Relaxed structures from a DFT study of the Σ37 (750)[001] symmetric tilt grain boundary in bcc Ta

They can include metastable forms and reference structures, such as a clean host or a free molecule. Learned potentials proposed many of the starting structures, and made any amorphous part.

One form of the boundary (Ta68), relaxed in r2SCAN:
68
Lattice="3.3048 0 0 1.6524 14.2146 0 0 0 26.4231" pbc="T T T"
Ta 3.718 9.523 0.024
Ta 2.065 11.799 0.356
Ta 3.723 14.118 0.759
Ta 0.448 2.212 1.202
Ta 2.107 4.491 1.519
Ta 3.727 6.828 1.839
Ta 1.988 9.132 2.392
Ta 3.622 11.404 2.699
Ta 2.028 13.749 2.965
Ta 2.189 1.855 3.593
Ta 0.574 4.122 3.861
Ta 2.17 6.47 4.019
Ta 3.5 8.819 4.837
Ta 1.808 11.085 5.048
Ta 3.529 13.441 5.149
Ta 0.721 1.628 6.091
Ta 2.418 3.906 6.197
Ta 0.765 6.292 6.223
Ta 3.245 11.014 7.395
Ta 1.591 13.399 7.369
Ta 1.548 8.735 7.501
Ta 2.702 6.334 8.443
Ta 0.982 3.978 8.543
Ta 2.674 1.711 8.755
Ta 2.997 13.578 9.572
Ta 1.4 11.229 9.731
Ta 3.015 8.962 9.998
Ta 1.202 6.642 10.626
Ta 2.796 4.297 10.892
Ta 1.162 2.025 11.199
Ta 4.554 13.936 11.752
Ta 2.933 11.598 12.072
Ta 1.274 9.319 12.39
Ta 2.896 7.01 12.833
Ta 1.239 4.692 13.235
Ta 2.892 2.416 13.568
Ta 1.235 0.097 13.97
Ta 4.509 12.003 14.414
Ta 2.85 9.724 14.731
Ta 1.23 7.386 15.051
Ta 2.969 5.082 15.604
Ta 1.335 2.81 15.911
Ta 2.929 0.465 16.177
Ta 2.768 12.36 16.805
Ta 4.383 10.093 17.073
Ta 2.787 7.744 17.231
Ta 1.457 5.396 18.049
Ta 3.149 3.129 18.26
Ta 1.429 0.773 18.36
Ta 4.236 12.587 19.302
Ta 4.193 7.922 19.434
Ta 2.539 10.308 19.408
Ta 3.366 0.815 20.581
Ta 1.713 3.201 20.606
Ta 3.41 5.479 20.712
Ta 2.255 7.88 21.654
Ta 3.975 10.237 21.755
Ta 2.283 12.503 21.966
Ta 1.961 0.637 22.784
Ta 3.557 2.985 22.942
Ta 1.942 5.253 23.21
Ta 3.756 7.573 23.838
Ta 2.161 9.917 24.104
Ta 3.795 12.19 24.411
Ta 0.404 0.279 24.964
Ta 2.024 2.617 25.284
Ta 3.683 4.895 25.601
Ta 2.061 7.204 26.045

One form of the boundary (Ta72), relaxed in r2SCAN:
72
Lattice="3.3048 0 0 1.6524 14.2146 0 0 0 27.9911" pbc="T T T"
Ta 1.482 8.783 0.08
Ta 3.096 11.052 0.351
Ta 4.619 13.341 1.044
Ta 1.31 1.426 1.456
Ta 3.029 3.73 1.955
Ta 1.424 6.062 2.237
Ta 3.088 8.391 2.408
Ta 1.407 10.696 2.721
Ta 2.987 12.994 3.321
Ta 2.987 1.074 3.772
Ta 1.398 3.364 4.276
Ta 3.089 5.652 4.554
Ta 1.442 7.981 4.723
Ta 3.048 10.331 4.991
Ta 4.586 12.637 5.66
Ta 1.281 0.721 6.042
Ta 3.081 3.021 6.683
Ta 1.499 5.289 6.9
Ta 3.163 7.599 7.038
Ta 1.448 9.962 7.164
Ta 2.757 12.303 8.062
Ta 2.763 0.403 8.269
Ta 1.535 2.769 9.185
Ta 3.262 5.072 9.292
Ta 1.633 7.393 9.33
Ta 3.29 9.779 9.352
Ta 0.774 0.349 10.553
Ta 3.999 12.216 10.663
Ta 3.409 7.447 11.612
Ta 1.856 9.827 11.55
Ta 1.725 5.133 11.705
Ta 3.422 2.853 11.862
Ta 2.118 0.531 12.813
Ta 2.095 12.442 13.093
Ta 3.584 10.129 13.72
Ta 1.844 7.758 13.921
Ta 3.475 5.431 14.076
Ta 1.862 3.163 14.346
Ta 0.338 0.873 15.039
Ta 3.647 12.789 15.452
Ta 1.928 10.485 15.95
Ta 3.533 8.152 16.232
Ta 1.869 5.823 16.404
Ta 3.55 3.518 16.717
Ta 1.97 1.22 17.317
Ta 1.97 13.14 17.768
Ta 3.559 10.851 18.271
Ta 1.868 8.562 18.549
Ta 3.515 6.234 18.718
Ta 1.909 3.884 18.986
Ta 0.371 1.578 19.656
Ta 3.676 13.493 20.038
Ta 1.876 11.194 20.678
Ta 3.458 8.926 20.895
Ta 1.794 6.615 21.034
Ta 3.509 4.253 21.16
Ta 2.201 1.912 22.058
Ta 2.194 13.812 22.264
Ta 3.423 11.446 23.18
Ta 1.667 4.436 23.347
Ta 3.324 6.822 23.326
Ta 1.695 9.143 23.288
Ta 4.183 13.866 24.548
Ta 0.958 1.999 24.659
Ta 3.102 4.387 25.546
Ta 1.549 6.768 25.607
Ta 3.233 9.081 25.701
Ta 1.535 11.362 25.857
Ta 2.84 13.683 26.808
Ta 2.862 1.773 27.089
Ta 1.373 4.085 27.716
Ta 3.114 6.456 27.916

One form of the boundary (Ta70), relaxed in r2SCAN:
70
Lattice="3.3048 0 0 1.6524 14.2146 0 0 0 27.2039" pbc="T T T"
Ta 1.343 9.669 0.128
Ta 3.036 11.961 0.567
Ta 3.064 0.124 0.809
Ta 1.41 2.488 1.055
Ta 3.04 4.758 1.477
Ta 1.373 7.021 1.995
Ta 3.053 9.289 2.51
Ta 1.421 11.557 2.84
Ta 3.08 13.909 3.061
Ta 3.04 2.087 3.293
Ta 1.311 4.372 3.877
Ta 2.964 6.652 4.269
Ta 1.441 8.933 4.941
Ta 3.148 11.193 5.176
Ta 4.807 13.516 5.335
Ta 1.432 1.684 5.452
Ta 2.779 4.016 6.291
Ta 1.125 6.32 6.506
Ta 3.202 8.674 7.459
Ta 3.273 1.481 7.624
Ta 1.611 10.969 7.568
Ta 3.278 13.296 7.607
Ta 2.412 6.268 8.804
Ta 0.685 3.926 8.915
Ta 1.849 1.536 9.807
Ta 1.753 13.357 9.875
Ta 3.381 11.038 9.983
Ta 1.777 8.763 10.153
Ta 3.739 6.461 11.074
Ta 2.073 4.172 11.354
Ta 0.278 1.866 11.961
Ta 3.501 13.681 12.154
Ta 1.835 11.34 12.355
Ta 3.518 9.086 12.653
Ta 1.956 6.829 13.317
Ta 3.615 4.545 13.73
Ta 1.921 2.254 14.169
Ta 1.894 14.091 14.411
Ta 3.547 11.726 14.657
Ta 1.917 9.457 15.079
Ta 3.584 7.193 15.597
Ta 1.904 4.926 16.112
Ta 3.536 2.658 16.442
Ta 1.877 0.305 16.663
Ta 1.917 12.128 16.895
Ta 3.646 9.842 17.479
Ta 1.993 7.563 17.871
Ta 3.517 5.281 18.543
Ta 1.809 3.021 18.778
Ta 0.151 0.699 18.937
Ta 3.525 12.531 19.054
Ta 2.179 10.199 19.893
Ta 3.832 7.895 20.108
Ta 1.755 5.54 21.061
Ta 1.679 0.919 21.209
Ta 3.346 3.246 21.17
Ta 1.684 12.733 21.226
Ta 2.546 7.947 22.406
Ta 4.272 10.289 22.517
Ta 3.108 12.679 23.409
Ta 3.204 0.857 23.476
Ta 1.576 3.177 23.585
Ta 3.181 5.452 23.755
Ta 1.218 7.753 24.676
Ta 2.885 10.042 24.956
Ta 4.679 12.348 25.563
Ta 1.456 0.533 25.756
Ta 3.122 2.874 25.957
Ta 1.44 5.129 26.255
Ta 3.001 7.386 26.919

One form of the boundary (Ta72), relaxed in r2SCAN:
72
Lattice="3.3048 0 0 1.6524 14.2146 0 0 0 28.0313" pbc="T T T"
Ta 2.619 0 0.348
Ta 0.934 2.287 1.056
Ta 2.573 4.572 1.386
Ta 0.916 6.902 1.508
Ta 2.583 9.241 1.633
Ta 4.27 11.568 1.937
Ta 2.658 13.885 2.623
Ta 2.563 1.945 3.459
Ta 0.892 4.203 3.749
Ta 2.545 6.526 3.834
Ta 4.219 8.867 3.933
Ta 2.637 11.234 4.116
Ta 4.469 13.588 4.912
Ta 0.874 1.661 5.994
Ta 2.5 3.95 6.15
Ta 0.849 6.281 6.182
Ta 2.513 8.604 6.222
Ta 4.218 10.977 6.264
Ta 3.305 13.437 7.355
Ta 2.392 10.977 8.447
Ta 2.456 6.281 8.529
Ta 4.097 8.604 8.489
Ta 0.805 3.95 8.561
Ta 2.431 1.661 8.717
Ta 2.14 13.588 9.799
Ta 3.973 11.234 10.595
Ta 2.391 8.867 10.778
Ta 0.76 6.526 10.877
Ta 2.412 4.203 10.962
Ta 0.742 1.945 11.252
Ta 3.951 13.885 12.088
Ta 2.34 11.568 12.774
Ta 4.026 9.241 13.078
Ta 2.389 6.902 13.203
Ta 0.731 4.572 13.325
Ta 2.371 2.287 13.655
Ta 0.686 0 14.363
Ta 4.023 11.928 15.071
Ta 2.384 9.643 15.402
Ta 4.041 7.313 15.523
Ta 2.374 4.974 15.648
Ta 0.687 2.646 15.953
Ta 2.299 0.33 16.639
Ta 2.395 12.27 17.475
Ta 4.065 10.012 17.764
Ta 0.738 5.347 17.949
Ta 2.412 7.688 17.85
Ta 2.32 2.981 18.132
Ta 0.488 0.627 18.928
Ta 4.083 12.553 20.01
Ta 2.444 5.611 20.238
Ta 4.108 7.933 20.197
Ta 2.457 10.264 20.166
Ta 0.739 3.237 20.28
Ta 1.652 0.778 21.371
Ta 2.565 3.237 22.462
Ta 0.861 5.611 22.504
Ta 2.501 7.933 22.545
Ta 4.152 10.264 22.576
Ta 2.526 12.553 22.733
Ta 2.817 0.627 23.814
Ta 0.985 2.981 24.61
Ta 2.566 5.347 24.793
Ta 4.198 7.688 24.892
Ta 2.545 10.012 24.978
Ta 4.215 12.27 25.267
Ta 1.006 0.33 26.103
Ta 2.617 2.646 26.79
Ta 0.931 4.974 27.094
Ta 2.569 7.313 27.219
Ta 4.226 9.643 27.34
Ta 2.586 11.928 27.671

The cleaved cell (Ta68), relaxed in r2SCAN:
68
Lattice="3.3048 0 0 1.6524 14.2146 0 0 0 39.4231" pbc="T T F"
Ta 1.224 5.843 7.05
Ta 2.875 3.645 7.3
Ta 1.219 1.352 7.676
Ta 4.521 13.315 8.022
Ta 2.871 11.043 8.336
Ta 1.224 8.755 8.647
Ta 2.879 6.364 9.089
Ta 1.224 4.054 9.514
Ta 2.871 1.739 9.888
Ta 2.866 13.644 10.243
Ta 4.519 11.325 10.572
Ta 2.873 9.044 10.908
Ta 1.23 6.738 11.376
Ta 2.888 4.418 11.828
Ta 1.226 2.118 12.178
Ta 4.515 14.004 12.535
Ta 2.85 11.694 12.907
Ta 1.204 9.408 13.244
Ta 2.877 7.086 13.639
Ta 1.259 4.782 14.129
Ta 2.911 2.489 14.486
Ta 1.223 0.15 14.813
Ta 4.469 12.068 15.258
Ta 2.803 9.786 15.57
Ta 1.194 7.446 15.869
Ta 2.97 5.142 16.49
Ta 1.34 2.87 16.808
Ta 2.926 0.521 17.029
Ta 2.738 12.412 17.657
Ta 4.338 10.147 17.909
Ta 2.733 7.796 18.049
Ta 1.473 5.441 18.952
Ta 1.433 0.803 19.224
Ta 3.157 3.167 19.154
Ta 2.495 10.323 20.242
Ta 4.199 12.608 20.174
Ta 4.118 7.936 20.266
Ta 3.373 0.816 21.447
Ta 1.719 3.201 21.493
Ta 3.433 5.482 21.633
Ta 2.205 7.871 22.484
Ta 3.939 10.222 22.582
Ta 2.254 12.489 22.829
Ta 1.952 0.616 23.646
Ta 3.555 2.958 23.827
Ta 1.943 5.222 24.104
Ta 3.737 7.53 24.666
Ta 2.144 9.886 24.924
Ta 3.783 12.171 25.254
Ta 0.387 0.257 25.832
Ta 2.006 2.587 26.172
Ta 3.66 4.866 26.495
Ta 2.048 7.17 26.9
Ta 3.732 9.505 27.238
Ta 2.088 11.797 27.578
Ta 3.716 14.119 28.062
Ta 0.39 2.216 28.516
Ta 2.035 4.489 28.839
Ta 3.697 6.806 29.181
Ta 2.058 9.124 29.53
Ta 3.721 11.433 29.904
Ta 2.066 13.739 30.337
Ta 2.054 1.922 30.777
Ta 3.696 4.208 31.079
Ta 2.047 6.48 31.4
Ta 3.708 8.732 31.741
Ta 2.064 11.019 32.12
Ta 3.72 13.216 32.373
